Relaxed structures: Cs2SiH6

In Cs2SiH6, every Cs atom was replaced by K or Rb. Each began in the structure of Cs2SiH6, and the atoms and the lattice relaxed within its symmetry.

Cs2SiH6 (Fm-3m), relaxed in AM05 (SIESTA):
{"group": "Fm-3m", "cell": {"a": 8.474}, "sites": [["Cs", "8c", 0.25, 0.25, 0.25], ["H", "24e", 0, 0, 0.1931], ["Si", "4a", 0, 0, 0]]}

K2SiH6 (Fm-3m), relaxed in PBEsol (Quantum ESPRESSO):
{"group": "Fm-3m", "cell": {"a": 7.647}, "sites": [["H", "24e", 0, 0, 0.2116], ["K", "8c", 0.25, 0.25, 0.25], ["Si", "4a", 0, 0, 0]]}

K2SiH6 (Fm-3m), relaxed in LDA (VASP):
{"group": "Fm-3m", "cell": {"a": 7.487}, "sites": [["H", "24e", 0, 0, 0.2158], ["K", "8c", 0.25, 0.25, 0.25], ["Si", "4a", 0, 0, 0]]}

Rb2SiH6 (Fm-3m), relaxed in r2SCAN (VASP):
{"group": "Fm-3m", "cell": {"a": 8.104}, "sites": [["H", "24e", 0, 0, 0.198], ["Rb", "8c", 0.25, 0.25, 0.25], ["Si", "4a", 0, 0, 0]]}

Rb2SiH6 (Fm-3m), relaxed in LDA (VASP):
{"group": "Fm-3m", "cell": {"a": 7.822}, "sites": [["H", "24e", 0, 0, 0.2066], ["Rb", "8c", 0.25, 0.25, 0.25], ["Si", "4a", 0, 0, 0]]}

Rb2SiH6 (Fm-3m), relaxed in AM05 (SIESTA):
{"group": "Fm-3m", "cell": {"a": 8.128}, "sites": [["H", "24e", 0, 0, 0.2012], ["Rb", "8c", 0.25, 0.25, 0.25], ["Si", "4a", 0, 0, 0]]}

Rb2SiH6 (Fm-3m), held on the lattice of Cs2SiH6, relaxed in r2SCAN (VASP):
{"group": "Fm-3m", "cell": {"a": 8.524}, "sites": [["H", "24e", 0, 0, 0.1895], ["Rb", "8c", 0.25, 0.25, 0.25], ["Si", "4a", 0, 0, 0]]}

Rb2SiH6 (Fm-3m), held on the lattice of Cs2SiH6, relaxed in LDA (VASP):
{"group": "Fm-3m", "cell": {"a": 8.202}, "sites": [["H", "24e", 0, 0, 0.1983], ["Rb", "8c", 0.25, 0.25, 0.25], ["Si", "4a", 0, 0, 0]]}
